Relaxed structures from a DFT study of these cases:
- an O vacancy with added N near the interface of amorphous SiO2 on amorphous InGaZnO4 (model 2)
- an O vacancy near the interface of amorphous SiO2 on amorphous InGaZnO4 (model 2)

They can include metastable forms and reference structures, such as a clean host or a free molecule. Learned potentials proposed many of the starting structures, and made any amorphous part.

A periodic cell (Ga20In20NO149Si35Zn20, charge +4, net moment 1 μB), relaxed in r2SCAN:
245
Lattice="11 0 0 0 11 0 0 0 26.7144" pbc="T T T"
O 6.915 1.387 0.141
Zn 8.886 1.361 0.139
O 3.427 9.012 0.114
O 9.537 10.441 0.42
Zn 10.681 3.491 0.596
O 7.202 3.868 0.581
Zn 5.751 0.094 0.821
O 6.788 6.896 0.781
O 6.767 9.47 0.93
N 9.652 9.332 0.956
Ga 2.483 10.56 1.192
Zn 2.811 7.529 1.279
O 9.438 2.392 1.72
Zn 2.255 2.64 1.686
O 4.046 6.143 1.699
O 4.191 0.008 1.815
O 1.386 9.172 1.773
O 9.179 5.691 1.907
O 0.851 4.158 2.042
O 1.545 0.918 2.168
Zn 0.019 6.104 2.205
Zn 10.601 0.996 2.622
In 5.788 6.624 2.595
In 8.091 9.372 2.643
In 7.853 3.385 2.657
O 1.613 6.849 2.86
O 3.346 3.317 3.042
In 2.974 5.305 3.327
O 6.503 2.049 3.45
O 9.131 10.948 3.356
Ga 4.585 10.255 3.502
O 6.853 5.087 3.619
O 7.477 7.627 3.575
Ga 1.597 8.596 3.624
O 3.539 8.757 3.663
Ga 8.636 6.004 3.753
O 6.436 10.254 3.809
Zn 4.703 2.443 4.033
In 0.199 3.728 4.009
O 9.173 4.065 4.267
O 10.267 6.623 4.313
Zn 1.928 0.867 4.351
O 0.205 1.75 4.383
O 4.548 6.325 4.431
O 3.888 0.627 4.507
O 0.933 10.055 4.596
Ga 7.165 0.825 4.656
O 1.657 4.752 5.155
Zn 10.005 10.983 5.162
Zn 6.886 8.622 5.334
Ga 5.802 5.175 5.354
O 1.795 7.816 5.495
Ga 3.72 7.771 5.455
O 4.575 3.721 5.587
O 8.632 1.343 5.659
O 5.033 9.059 5.954
O 8.489 9.498 5.977
Ga 2.815 3.67 6.224
In 0.254 6.405 6.189
O 6.63 6.76 6.233
O 6.176 0.997 6.312
O 2.421 1.836 6.306
In 9.077 3.287 6.398
O 7.085 4.242 6.388
Ga 1.113 9.516 6.458
In 4.271 0.133 6.565
O 9.554 5.332 6.949
O 10.989 10.993 6.9
O 3.912 6.685 6.998
Zn 6.184 2.77 7.327
Ga 7.802 5.828 7.348
O 2.708 9.892 7.267
Zn 7.927 0.497 7.411
Ga 0.893 1.5 7.394
O 10.946 3.074 7.375
O 10.932 8.348 7.462
Zn 5.471 7.705 7.567
Ga 9.108 8.874 7.58
O 2.759 4.155 7.98
O 8.07 2.356 8.128
O 1.038 6.122 8.249
Ga 2.953 6.024 8.402
O 8.393 7.382 8.388
O 4.426 0.666 8.61
O 8.376 10.148 8.735
Zn 0.261 4.391 8.794
Zn 3.337 2.509 8.891
O 5.388 3.118 9.015
O 5.42 8.796 9.04
O 1.67 1.416 9.061
O 7.214 5.288 9.065
In 3.537 9.769 9.206
Ga 0.684 7.85 9.277
O 2.581 7.788 9.536
Ga 8.595 2.728 9.841
O 4.226 5.851 9.776
Ga 5.671 4.697 9.92
Ga 8.738 6.169 9.882
O 9.967 1.532 10.107
O 0.438 9.584 10.07
Zn 9.774 10.608 10.058
O 9.493 4.399 10.164
O 10.396 7.071 10.396
In 6.952 8.947 10.387
In 5.274 1.401 10.468
Ga 0.708 1.945 10.508
O 1.029 3.803 10.739
O 3.657 2.658 10.851
O 7.34 2.171 11.101
Ga 3.744 7.103 11.144
O 3.46 10.635 11.078
O 7.9 7.147 11.208
O 6.048 10.662 11.314
O 8.657 9.791 11.526
Ga 2.712 3.942 11.649
O 5.913 4.774 11.738
In 1.553 10.121 11.754
Zn 10.506 4.5 11.915
O 5.345 7.915 11.861
O 0.871 1.097 12.103
O 2.984 5.706 12.213
O 2.735 8.29 12.246
In 9.593 8.072 12.315
In 7.531 0.413 12.527
O 10.856 6.31 12.541
Zn 6.916 3.416 12.673
In 6.696 6.413 12.805
In 4.376 9.681 12.787
Zn 1.525 7.077 13.163
O 0.319 8.971 13.32
O 2.505 3.451 13.4
O 6.123 1.899 13.482
O 8.113 4.745 13.481
O 10.359 3.508 13.62
O 9.003 0.766 13.81
O 2.415 10.467 13.791
In 0.936 2.076 13.913
O 8.23 7.514 13.865
O 5.659 10.525 14.148
In 3.441 5.052 14.284
O 5.251 6.206 14.382
Si 1.122 9.833 14.506
Si 9.161 4.121 14.586
Si 5.589 1.034 14.765
O 0.146 0.058 14.957
O 2.123 6.522 15.023
Si 9.502 0.006 15.118
O 4.11 1.514 15.218
O 8.926 9.518 15.251
O 8.3 3.039 15.413
Si 8.163 8.114 15.382
O 4 8.22 15.578
O 1.618 2.473 15.74
O 9.816 5.096 15.716
Si 5.276 7.221 15.691
O 6.581 8.134 15.74
O 1.416 8.914 15.782
O 6.584 1.191 16.038
O 3.859 3.968 16.145
Si 2.501 7.756 16.054
Si 3.141 2.396 16.156
O 9.175 0.792 16.472
Si 7.981 1.875 16.492
O 8.867 7.299 16.559
O 5.07 6.206 16.93
Si 9.377 5.866 17.094
Si 4.637 4.729 17.424
O 2.544 7.473 17.621
O 3.161 1.924 17.68
O 5.908 3.873 17.833
O 8.202 5.083 17.876
O 7.994 2.436 17.993
O 10.55 6.144 18.164
O 0.747 0.745 18.424
Si 7.389 3.835 18.497
O 3.614 4.81 18.64
Si 2.015 1.738 18.802
Si 2.568 7.889 19.195
O 1.386 3.152 19.263
O 9.871 9.74 19.278
O 2.97 9.43 19.448
Si 10.855 0.021 19.584
Si 10.849 6.516 19.723
O 1.125 7.496 19.779
O 2.893 1.056 19.984
O 3.647 7.019 20.005
O 7.354 3.835 20.104
Si 3.774 5.426 20.141
O 9.91 1.099 20.372
O 0.103 5.114 20.516
O 9.685 7.386 20.46
Si 2.558 10.575 20.528
Si 1.245 3.968 20.65
Si 9.293 8.95 20.615
O 5.228 5.188 20.725
O 0.96 10.495 20.666
O 2.634 4.719 21.032
O 7.703 8.995 21
Si 6.475 4.404 21.333
Si 9.378 0.549 21.805
O 0.977 2.851 21.801
O 9.812 9.939 21.864
O 7.758 0.488 21.954
O 3.215 10.443 21.978
O 7.346 5.442 22.184
O 5.883 3.208 22.254
Si 7.256 9.951 22.254
O 5.671 9.783 22.384
O 10.018 1.48 22.967
Si 4.417 10.553 23.015
Si 0.442 2.223 23.163
O 4.912 1.037 23.422
O 9.59 4.905 23.413
O 8.831 7.321 23.386
Si 8.233 5.812 23.457
Si 5.315 2.577 23.595
O 7.865 9.663 23.764
O 1.353 1.164 24.036
O 3.938 3.277 24.184
O 0.464 3.411 24.27
O 0.94 5.949 24.31
Si 8.908 8.589 24.368
O 3.884 9.861 24.384
Si 10.765 4.833 24.482
O 10.39 9.062 24.744
O 6.439 2.813 24.773
O 7.442 5.58 24.832
O 3.225 7.288 24.836
Si 2.103 6.256 25.383
Si 4.021 8.612 25.369
O 5.604 8.297 25.52
Si 1.158 1.259 25.639
Si 3.451 3.433 25.701
O 8.25 8.124 25.847
O 2.781 4.877 25.938
O 10.199 4.87 26.035
O 10.733 1.766 26.24
O 2.318 2.333 26.281
O 1.534 10.805 26.278
Si 6.306 2.858 26.378
In 0.527 8.895 26.387
Si 6.798 8.226 26.571
O 4.711 3.081 26.704
In 8.279 5.614 26.663
O 1.359 6.985 26.66

A periodic cell (Ga20In20NO149Si35Zn20, charge +2, net moment 1 μB), relaxed in r2SCAN:
245
Lattice="11 0 0 0 11 0 0 0 26.7144" pbc="T T T"
O 1.284 6.947 0.038
Zn 8.897 1.149 0.194
O 6.922 1.373 0.155
O 3.536 9.043 0.167
Zn 10.638 3.356 0.521
O 7.192 3.883 0.598
O 6.76 6.904 0.766
Zn 5.742 0.116 0.895
O 6.752 9.498 0.867
O 9.908 10.6 0.911
N 9.679 9.269 1.212
Ga 2.497 10.551 1.182
Zn 2.835 7.617 1.37
Zn 0.212 6.024 1.625
O 9.402 2.375 1.699
Zn 2.268 2.582 1.685
O 4.011 6.168 1.696
O 1.459 9.122 1.779
O 4.169 0.046 1.851
O 0.859 4.087 1.897
O 9.289 5.81 1.859
O 1.53 0.878 2.142
Zn 10.51 0.877 2.562
In 5.777 6.609 2.59
In 8.069 9.36 2.624
In 7.86 3.381 2.693
O 1.487 6.761 2.886
O 3.355 3.315 3.013
In 2.953 5.303 3.328
O 6.508 2.024 3.433
O 8.878 0.045 3.498
Ga 4.533 10.214 3.52
O 6.873 5.084 3.577
O 7.433 7.619 3.55
O 3.471 8.716 3.648
Ga 8.737 6.097 3.697
Ga 1.493 8.508 3.653
O 6.368 10.204 3.764
In 0.218 3.703 3.884
Zn 4.703 2.4 4.022
O 9.243 4.182 4.228
Zn 1.889 0.833 4.327
O 0.167 1.724 4.281
O 4.529 6.308 4.415
O 3.841 0.601 4.511
Ga 7.274 0.761 4.568
O 10.074 6.943 4.569
O 0.854 10.024 4.575
O 1.627 4.719 5.102
Zn 10.013 0.077 5.179
Ga 5.813 5.151 5.303
Zn 6.874 8.615 5.3
Ga 3.698 7.759 5.448
O 4.567 3.713 5.539
O 1.777 7.805 5.505
O 8.646 1.432 5.68
O 5.008 9.052 5.922
O 8.378 9.607 6.028
Ga 2.803 3.663 6.186
In 0.198 6.419 6.216
O 6.594 6.742 6.186
O 6.198 0.976 6.251
O 2.383 1.843 6.267
In 9.098 3.32 6.423
O 7.088 4.228 6.355
Ga 1.082 9.522 6.451
In 4.301 0.109 6.553
O 0 0.027 6.896
O 3.907 6.706 6.999
O 9.535 5.322 7.094
O 2.69 9.899 7.246
Zn 6.21 2.736 7.304
Ga 7.749 5.827 7.327
Zn 7.923 0.489 7.376
Ga 0.906 1.526 7.414
O 10.96 3.097 7.393
O 10.885 8.373 7.45
Zn 5.481 7.713 7.552
Ga 9.055 8.882 7.569
O 2.816 4.156 7.934
O 8.076 2.353 8.142
O 1.046 6.119 8.209
O 8.226 7.431 8.33
Ga 2.951 6.012 8.387
O 4.416 0.659 8.593
Zn 0.13 4.465 8.801
O 8.383 10.167 8.756
Zn 3.352 2.53 8.885
O 5.407 3.096 8.998
O 7.198 5.269 9.048
O 5.409 8.817 9.021
O 1.681 1.452 9.077
In 3.508 9.761 9.193
Ga 0.656 7.866 9.254
O 2.567 7.775 9.534
Ga 8.607 2.733 9.85
O 4.214 5.835 9.774
Ga 8.724 6.197 9.815
Ga 5.662 4.68 9.918
O 0.506 9.625 10.027
O 9.972 1.526 10.125
Zn 9.807 10.587 10.058
O 9.496 4.412 10.165
O 10.318 7.116 10.239
In 6.984 8.94 10.342
In 5.279 1.375 10.454
Ga 0.7 1.984 10.518
O 3.691 2.671 10.846
O 1.034 3.832 10.768
O 7.353 2.162 11.106
Ga 3.712 7.101 11.138
O 3.476 10.626 11.072
O 7.87 7.124 11.173
O 6.077 10.645 11.302
O 8.7 9.742 11.517
Ga 2.719 3.931 11.656
O 5.912 4.756 11.739
O 5.32 7.902 11.844
In 1.556 10.129 11.758
Zn 10.565 4.674 11.935
O 0.907 1.121 12.103
O 2.997 5.694 12.215
In 9.648 7.956 12.262
O 2.711 8.276 12.268
In 7.592 0.388 12.48
Zn 6.924 3.405 12.678
O 10.785 6.312 12.837
In 6.688 6.42 12.782
In 4.378 9.66 12.773
Zn 1.466 7.061 13.177
O 0.306 9.068 13.298
O 2.542 3.441 13.417
O 6.163 1.858 13.475
O 8.077 4.753 13.527
O 10.328 3.474 13.597
O 9 0.721 13.835
O 8.162 7.588 13.829
O 2.446 10.487 13.803
In 0.925 2.107 13.909
O 5.64 10.49 14.16
In 3.453 5.079 14.265
O 5.262 6.235 14.393
Si 1.139 9.857 14.492
Si 9.166 4.108 14.575
Si 5.608 1.003 14.751
O 0.173 0.079 14.993
O 2.165 6.514 15.07
Si 9.529 10.983 15.14
O 4.143 1.524 15.215
O 8.978 9.492 15.33
O 8.292 3.027 15.412
Si 8.164 8.11 15.363
O 4.019 8.249 15.61
O 1.635 2.474 15.742
Si 5.29 7.245 15.701
O 9.848 5.018 15.751
O 6.595 8.154 15.791
O 1.426 8.918 15.764
O 6.595 1.155 16.037
Si 3.163 2.404 16.135
O 3.878 3.976 16.141
Si 2.517 7.771 16.055
O 9.191 0.789 16.486
Si 7.986 1.858 16.48
O 8.855 7.233 16.511
O 5.079 6.221 16.94
Si 9.395 5.834 17.083
Si 4.65 4.74 17.412
O 2.548 7.507 17.634
O 3.182 1.932 17.668
O 5.922 3.889 17.835
O 8.242 5.064 17.921
O 7.981 2.416 17.991
O 10.562 6.167 18.156
O 0.764 0.75 18.418
Si 7.398 3.82 18.5
O 3.634 4.813 18.641
Si 2.034 1.746 18.782
Si 2.58 7.899 19.203
O 1.397 3.156 19.254
O 9.89 9.745 19.278
O 2.987 9.436 19.477
Si 10.87 0.031 19.577
Si 10.859 6.524 19.713
O 1.139 7.5 19.796
O 2.908 1.068 19.974
O 3.66 7.022 20.01
O 7.343 3.81 20.112
Si 3.788 5.428 20.139
O 9.917 1.106 20.362
O 0.11 5.116 20.502
O 9.697 7.394 20.458
Si 2.57 10.595 20.536
Si 1.253 3.97 20.64
Si 9.306 8.957 20.614
O 5.233 5.187 20.749
O 0.971 10.516 20.668
O 2.64 4.724 21.024
O 7.715 9.007 20.995
Si 6.482 4.394 21.345
Si 9.392 0.558 21.8
O 0.986 2.854 21.791
O 7.772 0.497 21.945
O 9.826 9.948 21.859
O 3.225 10.476 21.987
O 7.366 5.431 22.188
O 5.89 3.205 22.275
Si 7.265 9.962 22.253
O 5.677 9.807 22.373
O 10.031 1.492 22.955
Si 4.423 10.559 23.034
Si 0.461 2.227 23.162
O 9.614 4.918 23.406
O 8.837 7.331 23.381
O 4.916 1.04 23.454
Si 8.251 5.816 23.464
Si 5.324 2.583 23.625
O 7.872 9.67 23.755
O 1.375 1.158 24.009
O 3.949 3.295 24.198
O 0.485 3.421 24.257
O 0.933 5.964 24.358
Si 8.905 8.592 24.382
O 3.886 9.838 24.379
Si 10.772 4.832 24.493
O 6.452 2.812 24.792
O 7.474 5.566 24.837
O 10.375 9.08 24.784
O 3.17 7.305 24.934
Si 4.028 8.616 25.404
Si 2.069 6.254 25.466
O 5.606 8.253 25.467
Si 1.175 1.197 25.62
Si 3.447 3.418 25.718
O 8.233 8.111 25.83
O 2.757 4.858 25.967
O 10.204 4.852 26.045
O 10.725 1.696 26.162
O 1.569 10.748 26.244
O 2.328 2.292 26.254
Si 6.325 2.847 26.403
Si 6.783 8.234 26.551
In 0.331 8.946 26.558
O 4.718 3.067 26.707
In 8.271 5.625 26.695

A periodic cell (Ga20In20NO149Si35Zn20, charge +3, net moment 2 μB), relaxed in r2SCAN:
245
Lattice="11 0 0 0 11 0 0 0 26.7144" pbc="T T T"
O 4.675 3.126 0.007
In 0.052 9.151 0.098
O 6.856 1.366 0.208
O 3.458 9.046 0.245
Zn 8.857 0.985 0.273
Zn 10.467 3.295 0.454
O 7.184 3.905 0.524
Zn 5.702 0.042 0.85
O 6.795 6.838 0.838
O 6.773 9.438 0.929
O 9.632 10.421 1.103
Ga 2.459 10.494 1.248
Zn 0.643 5.868 1.311
O 9.596 6.51 1.376
N 9.675 7.749 1.499
Zn 2.255 2.533 1.625
Zn 2.949 7.706 1.627
O 9.29 2.358 1.708
O 0.816 4 1.735
O 4.057 6.116 1.699
O 4.148 0.083 1.845
O 1.325 9.1 1.93
O 1.502 0.849 2.173
Zn 10.464 0.834 2.493
In 8.259 9.421 2.511
In 7.753 3.482 2.641
In 5.757 6.72 2.71
O 1.516 6.659 2.857
O 3.183 3.204 3.129
In 3.009 5.239 3.295
O 4.03 8.489 3.353
O 6.492 2.053 3.451
O 9.357 4.694 3.462
Ga 4.638 10.203 3.465
O 8.93 0.015 3.608
O 6.659 5.017 3.607
O 7.636 7.625 3.631
Ga 0.923 8.329 3.709
O 6.473 10.215 3.745
In 0.19 3.784 3.771
Zn 4.67 2.352 4.028
O 0.126 1.83 4.22
Zn 1.871 0.883 4.264
Ga 8.911 6.316 4.262
O 3.831 0.516 4.505
Ga 7.318 0.785 4.532
O 4.461 6.195 4.484
O 10.402 7.413 4.473
O 0.804 10.074 4.609
O 1.551 4.77 5.122
Zn 10.094 0.237 5.182
Ga 5.771 5.066 5.297
Ga 3.738 7.755 5.305
Zn 6.873 8.729 5.258
O 1.875 7.893 5.364
O 8.657 1.548 5.636
O 4.543 3.629 5.611
O 4.993 9.064 5.879
O 9.342 5.533 6.081
O 8.337 9.651 6.138
O 6.235 0.939 6.244
O 2.283 1.9 6.215
Ga 2.754 3.697 6.185
In 0.395 6.48 6.186
O 6.536 6.752 6.152
O 7.08 4.192 6.395
Ga 1.105 9.65 6.449
In 4.326 0.087 6.537
In 9.044 3.309 6.568
O 10.963 0.123 6.944
O 3.822 6.778 6.969
Ga 7.729 5.86 7.23
Zn 6.173 2.667 7.297
O 2.696 9.958 7.276
Zn 7.917 0.39 7.365
Ga 0.859 1.637 7.416
O 10.994 8.432 7.423
O 10.901 3.256 7.461
Zn 5.413 7.739 7.494
Ga 9.142 8.869 7.579
O 2.739 4.198 7.956
O 8.063 2.267 8.189
O 0.996 6.136 8.201
O 8.598 7.223 8.173
Ga 2.958 6.076 8.393
O 4.446 0.689 8.579
O 8.395 10.054 8.816
Zn 3.384 2.562 8.878
O 1.673 1.565 9.049
O 5.408 3.14 8.98
Zn 0.415 4.417 8.973
O 7.266 5.289 8.975
O 5.455 8.824 8.981
In 3.551 9.767 9.194
Ga 0.667 7.913 9.268
O 2.567 7.767 9.528
O 4.264 5.876 9.744
Ga 8.797 6.184 9.813
Ga 8.637 2.71 9.887
Ga 5.723 4.729 9.869
O 0.503 9.66 10.032
O 10.001 1.508 10.137
Zn 9.774 10.576 10.132
O 9.532 4.402 10.155
O 10.373 7.132 10.29
In 5.332 1.416 10.439
In 6.962 8.956 10.396
Ga 0.726 1.947 10.555
O 3.697 2.636 10.845
O 1.062 3.815 10.812
O 7.366 2.154 11.126
O 7.881 7.12 11.122
O 3.463 10.592 11.069
Ga 3.739 7.08 11.157
O 6.059 10.668 11.296
O 8.675 9.736 11.585
Ga 2.769 3.897 11.693
O 5.973 4.762 11.686
O 5.344 7.917 11.839
In 1.56 10.094 11.77
Zn 10.559 4.661 11.978
O 0.936 1.097 12.13
O 3.053 5.659 12.22
In 9.659 7.948 12.281
O 2.724 8.238 12.275
In 7.528 0.357 12.565
Zn 6.938 3.407 12.683
In 6.709 6.411 12.769
In 4.366 9.655 12.792
O 10.792 6.299 12.867
Zn 1.473 7.044 13.206
O 0.327 9.044 13.304
O 2.55 3.419 13.442
O 6.122 1.898 13.497
O 8.102 4.749 13.515
O 10.339 3.461 13.609
O 9.015 0.721 13.826
O 8.164 7.57 13.818
O 2.47 10.452 13.81
In 0.925 2.091 13.936
O 5.684 10.514 14.121
In 3.456 5.057 14.3
O 5.27 6.218 14.373
Si 1.155 9.836 14.504
Si 9.171 4.096 14.584
Si 5.597 1.014 14.767
O 0.185 0.061 14.981
O 2.172 6.499 15.09
Si 9.539 10.97 15.128
O 4.125 1.47 15.263
O 8.979 9.479 15.299
O 8.285 3.005 15.387
Si 8.17 8.094 15.356
O 4.029 8.232 15.6
Si 5.297 7.22 15.69
O 1.624 2.441 15.77
O 9.841 4.995 15.77
O 6.599 8.133 15.778
O 1.435 8.902 15.775
O 6.602 1.138 16.035
Si 2.531 7.761 16.074
Si 3.147 2.366 16.179
O 3.863 3.937 16.152
O 9.201 0.772 16.474
Si 7.997 1.841 16.468
O 8.868 7.224 16.5
O 5.072 6.186 16.918
Si 9.374 5.819 17.096
Si 4.633 4.715 17.417
O 3.155 1.905 17.714
O 2.569 7.52 17.652
O 5.894 3.847 17.833
O 8.19 5.061 17.9
O 7.996 2.407 17.969
O 10.52 6.141 18.189
O 0.741 0.722 18.467
Si 7.38 3.794 18.48
O 3.598 4.815 18.627
Si 2.011 1.717 18.836
Si 2.561 7.898 19.228
O 1.371 3.13 19.296
O 9.85 9.731 19.33
O 2.969 9.428 19.53
Si 10.84 0.009 19.625
Si 10.835 6.517 19.739
O 1.106 7.506 19.785
O 2.876 1.046 20.039
O 3.623 7.006 20.038
O 7.326 3.739 20.086
Si 3.765 5.413 20.131
O 9.892 1.087 20.411
O 0.112 5.118 20.535
O 9.677 7.38 20.5
Si 2.535 10.57 20.601
Si 1.241 3.959 20.675
O 5.233 5.172 20.679
Si 9.273 8.94 20.666
O 0.936 10.486 20.717
O 2.645 4.691 21.038
O 7.68 8.989 21.049
Si 6.499 4.424 21.285
Si 9.365 0.541 21.848
O 0.962 2.865 21.845
O 7.452 5.538 21.948
O 9.789 9.928 21.919
O 7.746 0.485 22
O 3.161 10.434 22.069
O 5.936 3.321 22.329
Si 7.219 9.956 22.292
O 5.629 9.826 22.41
O 10.011 1.474 23
Si 4.388 10.597 23.076
Si 0.431 2.221 23.204
Si 8.243 5.865 23.293
O 4.858 1.115 23.369
O 9.572 4.916 23.363
O 8.897 7.354 23.381
Si 5.3 2.637 23.616
O 7.795 9.637 23.806
O 1.365 1.165 24.049
O 3.932 3.355 24.206
O 0.414 3.417 24.306
O 0.868 5.974 24.351
Si 8.86 8.59 24.417
Si 10.713 4.843 24.471
O 7.286 5.578 24.549
O 3.939 9.949 24.5
O 6.413 2.773 24.81
O 3.121 7.395 24.869
O 10.267 9.126 24.945
Si 2.024 6.351 25.421
Si 3.959 8.661 25.464
O 5.519 8.219 25.597
Si 1.157 1.192 25.657
Si 3.408 3.487 25.717
O 8.146 7.989 25.818
O 2.707 4.932 25.942
O 10.055 4.852 26.009
O 10.685 1.629 26.189
O 2.302 2.328 26.259
O 1.517 10.753 26.326
Si 6.271 2.82 26.411
In 8.077 5.609 26.375
Si 6.738 8.174 26.617
O 1.261 7.075 26.68

A periodic cell (Ga20In20NO149Si35Zn20, charge +1), relaxed in r2SCAN:
245
Lattice="11 0 0 0 11 0 0 0 26.7144" pbc="T T T"
O 1.304 7.027 0.044
Zn 8.875 1.092 0.206
O 6.901 1.489 0.181
O 3.549 9.06 0.227
In 10.966 9.072 0.191
Zn 10.543 3.327 0.483
O 7.229 4.013 0.557
O 6.674 6.975 0.823
O 6.767 9.585 0.845
Zn 5.74 0.205 0.896
O 9.656 10.569 1.02
Ga 2.49 10.502 1.119
Zn 0.411 5.923 1.379
Zn 2.264 2.548 1.647
Zn 2.825 7.717 1.623
O 9.313 2.428 1.702
O 3.943 6.134 1.704
O 4.136 0.148 1.802
O 0.82 4.028 1.813
O 9.483 6.533 1.812
O 1.411 9.148 1.844
N 9.928 8.01 1.875
O 1.474 0.852 2.051
In 8.315 9.431 2.389
Zn 10.416 0.847 2.455
In 7.767 3.479 2.68
In 5.613 6.881 2.689
O 1.383 6.66 2.918
O 3.21 3.245 3.107
In 2.919 5.27 3.309
O 4.074 8.469 3.306
Ga 0.378 8.21 3.4
Ga 4.604 10.201 3.405
O 6.448 2.111 3.453
O 6.822 5.218 3.52
O 7.467 7.761 3.522
O 8.864 0.06 3.55
Ga 8.739 6.319 3.698
O 6.412 10.298 3.716
In 0.207 3.661 3.828
O 9.309 4.485 3.839
Zn 1.765 0.528 4.022
Zn 4.607 2.329 4.04
O 0.195 1.682 4.243
O 3.691 0.459 4.435
Ga 7.282 0.809 4.508
O 4.447 6.18 4.476
O 0.601 9.822 4.467
O 10.159 7.17 4.59
Zn 10.009 0.117 5.171
O 1.579 4.665 5.156
Ga 5.854 5.127 5.242
Zn 6.857 8.77 5.168
Ga 3.695 7.713 5.376
O 1.837 7.784 5.536
O 4.607 3.654 5.598
O 8.639 1.503 5.662
O 4.965 9.051 5.871
O 6.646 6.749 6.095
O 8.308 9.68 6.115
O 6.156 0.974 6.197
Ga 2.833 3.661 6.211
In 0.301 6.381 6.199
O 7.141 4.197 6.293
Ga 1.099 9.421 6.333
In 4.23 0.131 6.493
O 2.573 1.837 6.465
In 9.132 3.246 6.619
O 9.564 5.291 6.84
O 0.063 10.978 6.816
O 3.971 6.712 6.999
Zn 6.162 2.743 7.203
Ga 7.797 5.826 7.227
O 2.638 9.941 7.244
Zn 7.835 0.411 7.336
Ga 1 1.405 7.414
Zn 5.559 7.75 7.439
O 10.892 8.352 7.442
O 0.03 2.988 7.466
Ga 9.07 8.863 7.567
O 2.742 4.181 7.993
O 8.035 2.267 8.193
O 1.087 6.137 8.211
O 8.317 7.352 8.278
Ga 3.009 6.107 8.391
O 4.478 0.603 8.579
Zn 0.73 4.278 8.733
Zn 3.382 2.455 8.836
O 8.357 10.106 8.794
O 5.386 3.099 8.926
O 7.231 5.227 8.95
O 5.437 8.747 8.992
O 1.7 1.391 9.12
In 3.553 9.72 9.14
Ga 0.635 7.841 9.236
O 2.573 7.772 9.549
Ga 5.697 4.675 9.847
O 4.236 5.824 9.785
Ga 8.74 6.115 9.798
Ga 8.595 2.695 9.894
O 0.444 9.57 10.058
Zn 9.763 10.556 10.092
O 9.954 1.483 10.166
O 10.332 7.046 10.246
O 9.361 4.357 10.331
In 6.992 8.918 10.325
In 5.328 1.356 10.4
Ga 0.683 1.929 10.528
O 1.057 3.79 10.732
O 3.719 2.62 10.82
O 3.46 10.552 11.038
O 7.32 2.086 11.123
O 7.868 7.092 11.127
Ga 3.725 7.073 11.153
O 6.047 10.603 11.306
Ga 2.755 3.876 11.635
O 8.673 9.708 11.561
O 5.962 4.724 11.676
In 1.558 10.082 11.732
Zn 10.52 4.651 11.914
O 5.326 7.875 11.858
O 0.913 1.082 12.114
O 3.01 5.641 12.204
In 9.659 7.912 12.222
O 2.717 8.228 12.294
In 7.535 0.326 12.529
Zn 6.938 3.378 12.655
In 6.703 6.383 12.746
In 4.384 9.648 12.749
O 10.786 6.27 12.852
Zn 1.46 7.022 13.171
O 0.304 9.043 13.281
O 2.561 3.389 13.4
O 6.149 1.879 13.519
O 10.339 3.451 13.614
O 8.07 4.717 13.554
O 8.175 7.545 13.805
O 2.45 10.465 13.791
O 8.971 0.707 13.851
In 0.931 2.079 13.906
O 5.656 10.495 14.143
In 3.448 5.041 14.251
O 5.266 6.186 14.368
Si 1.138 9.832 14.468
Si 9.175 4.082 14.589
Si 5.607 0.997 14.773
O 0.168 0.049 14.982
O 2.17 6.471 15.083
Si 9.524 10.956 15.137
O 4.137 1.476 15.27
Si 8.165 8.077 15.332
O 8.975 9.461 15.312
O 8.318 2.999 15.443
O 4.025 8.216 15.575
O 1.633 2.456 15.743
Si 5.294 7.207 15.663
O 6.591 8.127 15.746
O 1.429 8.888 15.739
O 9.855 5 15.767
Si 2.525 7.749 16.037
O 6.599 1.131 16.059
O 3.877 3.951 16.144
Si 3.154 2.384 16.158
O 9.191 0.745 16.499
Si 7.995 1.826 16.497
O 8.835 7.21 16.501
O 5.093 6.197 16.917
Si 9.384 5.821 17.087
Si 4.65 4.726 17.407
O 2.568 7.531 17.624
O 3.153 1.948 17.702
O 5.912 3.865 17.846
O 8.231 5.041 17.916
O 7.979 2.389 18.008
O 10.526 6.185 18.18
O 0.742 0.777 18.466
Si 7.393 3.799 18.504
O 3.63 4.832 18.632
Si 2.015 1.77 18.827
Si 2.578 7.931 19.191
O 1.384 3.18 19.301
O 9.863 9.782 19.341
O 2.988 9.466 19.479
Si 10.86 0.054 19.633
Si 10.85 6.565 19.727
O 1.126 7.548 19.766
O 2.893 1.09 20.014
O 3.647 7.047 20.003
O 7.345 3.808 20.115
Si 3.794 5.455 20.126
O 9.927 1.137 20.428
O 0.126 5.17 20.526
O 9.703 7.431 20.501
Si 2.572 10.607 20.564
Si 1.256 4.015 20.679
O 5.255 5.23 20.704
Si 9.304 8.991 20.687
O 0.974 10.514 20.697
O 2.661 4.751 21.03
O 7.718 9.034 21.084
Si 6.491 4.438 21.334
Si 9.399 0.595 21.869
O 0.968 2.936 21.851
O 9.837 9.984 21.925
O 7.778 0.525 22.011
O 3.242 10.474 22.004
O 7.393 5.492 22.138
O 5.88 3.278 22.281
Si 7.267 9.995 22.339
O 5.681 9.836 22.455
O 10.027 1.549 23.009
Si 4.415 10.606 23.081
Si 0.447 2.305 23.226
O 4.91 1.105 23.427
O 9.587 4.978 23.448
O 8.825 7.393 23.413
Si 8.226 5.878 23.453
Si 5.313 2.645 23.631
O 7.876 9.717 23.842
O 1.394 1.241 24.024
O 3.939 3.348 24.2
O 0.437 3.497 24.322
O 0.898 6.041 24.383
O 3.87 9.937 24.444
Si 10.743 4.921 24.543
Si 8.897 8.621 24.463
O 6.449 2.873 24.785
O 7.397 5.623 24.791
O 3.162 7.38 24.903
O 10.338 9.075 24.954
Si 3.986 8.677 25.441
Si 2.055 6.358 25.481
O 5.575 8.319 25.47
Si 1.188 1.21 25.642
Si 3.438 3.495 25.724
O 2.727 4.923 25.931
O 8.183 8.083 25.886
O 10.727 1.711 26.146
O 10.141 4.954 26.105
O 1.528 10.753 26.235
O 2.352 2.328 26.259
Si 6.334 2.956 26.399
In 8.204 5.805 26.642
Si 6.713 8.29 26.586
O 4.729 3.196 26.705
